Relaxed surfaces of SrLaAgS3 (Pnma)

Miller indices refer to the conventional cell with roughly a = 8.3 Å, b = 4.2 Å, c = 16.3 Å. A slab's termination, or an adsorbate's site, needn't be the most stable one. Unless it was free, the lattice is the bulk crystal's, which may come from another functional.

A (001) slab (4 Ag, 4 La, 12 S and 4 Sr atoms), relaxed in r2SCAN with the first 9 atoms held:
24
Lattice="4.2224 0 0 0 8.3282 0 0 0 30.7013" pbc="T T F"
Ag 3.167 7.365 12.234
S 3.167 2.616 13.536
Sr 1.056 4.855 13.638
Sr 1.056 0.691 14.597
S 3.167 6.78 14.7
Ag 3.167 3.201 16.001
S 1.056 4.4 16.725
S 3.167 0.945 17.155
La 3.167 6.275 17.589
Ag 1.056 0.86 8.129
S 3.167 7.779 8.339
S 1.056 3.211 8.951
La 1.056 6.155 9.505
La 3.167 2.17 10.591
S 3.167 5.078 11.158
S 1.056 0.204 11.444
La 1.056 2.016 18.872
S 1.056 7.387 19.274
S 3.167 3.921 19.629
Ag 1.056 5.145 20.44
Sr 3.167 7.59 21.794
S 1.056 1.498 21.873
Sr 3.167 3.527 22.54
S 1.056 5.639 22.896

A (101) slab (8 Ag, 8 La, 24 S and 8 Sr atoms), relaxed in r2SCAN:
48
Lattice="4.2224 0 0 0 18.36 0 0 0 30.9076" pbc="T T F"
S 1.056 8.746 7.953
S 3.167 15.382 8.376
Sr 3.167 10.397 8.897
S 3.167 4.648 9.424
La 1.056 6.766 9.75
Ag 3.167 17.431 9.759
La 1.056 14.878 10.078
Sr 1.056 2.675 10.534
S 1.056 12.034 10.62
S 1.056 18.084 10.99
S 3.167 8.354 11.062
Ag 1.056 9.702 11.587
Ag 3.167 4.921 11.941
S 3.167 15.076 12.184
S 3.167 2.425 12.627
S 1.056 5.979 12.821
Sr 3.167 12.082 12.978
La 3.167 17.963 13.225
Ag 1.056 15.009 13.537
La 3.167 7.666 14.021
S 1.056 9.683 14.107
Sr 1.056 3.533 14.633
S 1.056 12.997 15.045
S 1.056 17.078 14.969
S 3.167 1.282 15.939
S 3.167 5.363 15.863
Sr 3.167 14.827 16.275
S 3.167 8.678 16.801
La 1.056 10.694 16.887
Ag 3.167 3.351 17.371
La 1.056 0.397 17.683
Sr 1.056 6.278 17.93
S 3.167 12.381 18.086
S 1.056 15.935 18.28
S 1.056 3.284 18.723
Ag 1.056 13.439 18.966
Ag 3.167 8.658 19.321
S 1.056 10.006 19.846
S 3.167 0.276 19.917
S 3.167 6.326 20.287
Sr 3.167 15.685 20.373
La 3.167 3.482 20.83
Ag 1.056 0.93 21.148
La 3.167 11.594 21.157
S 1.056 13.713 21.484
Sr 1.056 7.963 22.011
S 1.056 2.978 22.532
S 3.167 9.614 22.955

A (100) slab (8 Ag, 8 La, 24 S and 8 Sr atoms), relaxed in r2SCAN with the first 22 atoms held:
48
Lattice="4.2224 0 0 0 16.3625 0 0 0 31.8253" pbc="T T F"
Sr 1.056 4.57 12.44
S 3.167 7.128 12.693
Ag 1.056 14.155 12.712
S 1.056 11.69 13.297
La 1.056 8.8 13.802
La 3.167 0.619 13.859
S 3.167 3.508 14.365
Ag 3.167 5.974 14.949
S 1.056 15.309 14.968
Sr 3.167 12.752 15.222
S 3.167 9.665 15.677
S 1.056 6.698 16.148
Sr 1.056 3.611 16.604
S 3.167 1.053 16.857
Ag 1.056 10.388 16.876
S 1.056 12.854 17.461
La 3.167 7.562 18.023
La 1.056 15.743 17.966
S 3.167 4.673 18.529
Ag 3.167 2.207 19.113
S 1.056 9.234 19.132
Sr 3.167 11.792 19.386
S 1.056 6.408 7.935
S 3.167 1.089 8.395
Sr 1.056 3.569 8.467
Ag 1.056 10.776 8.805
S 1.056 13.135 9.011
La 3.167 7.255 9.558
La 1.056 15.806 9.693
S 3.167 4.501 10.301
S 1.056 9.147 10.528
Ag 3.167 2.004 10.729
Sr 3.167 12.001 10.972
S 3.167 14.95 11.567
S 1.056 1.489 12.007
S 3.167 14.874 19.818
S 1.056 1.413 20.258
Sr 1.056 4.361 20.854
Ag 1.056 14.358 21.096
S 3.167 7.216 21.298
S 1.056 11.862 21.525
La 3.167 0.557 22.132
La 1.056 9.108 22.267
S 3.167 3.228 22.815
Ag 3.167 5.586 23.02
Sr 3.167 12.794 23.358
S 1.056 15.273 23.431
S 3.167 9.955 23.89

A (017) slab (20 Ag, 20 La, 60 S and 20 Sr atoms), relaxed in r2SCAN:
120
Lattice="8.3282 0 0 0 33.7834 0 0 0 25.0707" pbc="T T F"
S 3.757 12.118 7.49
S 0.407 29.009 7.49
S 6.898 2.406 7.986
S 0.931 7.957 7.975
S 5.594 19.298 7.986
S 3.233 24.849 7.975
Sr 4.946 0.449 8.319
Sr 7.546 17.341 8.319
Ag 4.567 14.14 8.362
Ag 7.926 31.031 8.362
S 4.709 5.855 8.513
S 7.783 22.747 8.513
La 6.499 8.135 8.591
La 5.994 25.027 8.591
La 1.87 10.53 8.71
La 2.294 27.422 8.71
S 1.501 15.557 8.984
S 2.663 32.449 8.984
Ag 3.394 3.894 9.1
S 7.399 10.767 9.107
Ag 0.77 20.785 9.1
S 5.093 27.658 9.107
Sr 0.695 0.943 9.2
Sr 3.469 17.835 9.2
Ag 4.999 11.559 9.639
Ag 7.494 28.451 9.639
S 5.608 15.811 9.782
S 6.884 32.702 9.782
S 1.117 3.905 9.997
S 3.047 20.797 9.997
La 6.465 4.166 10.065
S 3.955 9.08 10.116
La 6.028 21.058 10.065
S 0.209 25.972 10.116
La 2.101 6.756 10.246
La 2.063 23.648 10.246
Sr 7.679 13.678 10.285
Sr 4.814 30.57 10.285
S 4.351 2.027 10.697
S 8.141 18.918 10.697
S 7.467 6.842 10.82
S 5.026 23.733 10.82
S 1.635 11.959 11.197
Ag 0.975 16.655 11.195
S 2.529 28.85 11.197
Ag 3.189 33.546 11.195
Sr 3.425 14.3 11.3
Sr 0.739 31.192 11.3
Ag 5.125 7.488 11.677
Ag 7.367 24.379 11.677
S 5.664 12.391 12.082
S 6.828 29.283 12.082
S 0.907 0.385 12.237
S 3.864 5.337 12.214
Sr 7.684 10.151 12.172
S 3.257 17.277 12.237
S 0.3 22.229 12.214
Sr 4.808 27.043 12.172
La 6.236 0.621 12.536
La 2.092 3.073 12.534
La 6.256 17.513 12.536
La 2.072 19.965 12.534
S 7.421 3.309 12.833
S 5.071 20.201 12.833
Sr 3.52 10.435 12.898
S 8.028 15.249 12.857
Sr 0.644 27.326 12.898
S 4.464 32.14 12.857
S 1.5 8.194 12.988
S 2.664 25.086 12.988
Ag 0.961 13.098 13.394
Ag 3.203 29.99 13.394
Sr 7.589 6.286 13.771
Sr 4.903 23.177 13.771
Ag 5.139 3.931 13.876
S 5.799 8.627 13.873
Ag 7.353 20.823 13.876
S 6.693 25.519 13.873
S 3.302 13.744 14.251
S 0.862 30.636 14.251
S 3.977 1.667 14.373
S 0.187 18.559 14.373
Sr 3.514 6.908 14.786
La 6.265 13.829 14.824
Sr 0.65 23.799 14.786
La 6.228 30.721 14.824
S 8.12 11.506 14.954
La 2.301 16.419 15.006
S 4.373 28.398 14.954
La 1.864 33.311 15.006
S 5.282 16.68 15.074
S 7.211 33.572 15.074
S 1.444 4.775 15.288
S 2.72 21.667 15.288
Ag 0.834 9.027 15.431
Ag 3.33 25.918 15.431
Sr 7.633 2.751 15.871
Sr 4.86 19.642 15.871
S 3.235 9.819 15.963
Ag 7.558 16.692 15.97
S 0.929 26.711 15.963
Ag 4.934 33.584 15.97
S 5.665 5.029 16.086
S 6.827 21.92 16.086
La 6.035 10.055 16.361
La 6.458 26.947 16.361
La 2.335 12.451 16.48
La 1.83 29.342 16.48
S 0.545 14.731 16.558
S 3.619 31.623 16.558
Ag 0.402 6.446 16.709
Ag 3.762 23.338 16.709
Sr 3.382 3.245 16.752
Sr 0.782 20.136 16.752
S 1.43 1.288 17.085
S 5.095 12.628 17.096
S 2.734 18.179 17.085
S 7.397 29.52 17.096
S 7.921 8.468 17.581
S 4.571 25.36 17.581
